Relaxed crystal structures

Cd4B6O12S (I-43m), relaxed in r2SCAN:
{"group": "I-43m", "cell": {"a": 7.951}, "sites": [["Cd", "8c", 0.1764, 0.1764, 0.1764], ["B", "12d", 0.25, 0.5, 0], ["O", "24g", 0.1482, 0.1482, 0.4496], ["S", "2a", 0, 0, 0]]}

Cd4B6O13 (I-43m), relaxed in r2SCAN:
{"group": "I-43m", "cell": {"a": 7.807}, "sites": [["Cd", "8c", 0.1585, 0.1585, 0.1585], ["B", "12d", 0.25, 0.5, 0], ["O", "24g", 0.1462, 0.1462, 0.4387], ["O", "2a", 0, 0, 0]]}

Cd4Al6O12Se (I-43m), relaxed in r2SCAN:
{"group": "I-43m", "cell": {"a": 8.896}, "sites": [["Cd", "8c", 0.1714, 0.1714, 0.1714], ["Al", "12d", 0.25, 0.5, 0], ["O", "24g", 0.1416, 0.1416, 0.4157], ["Se", "2a", 0, 0, 0]]}
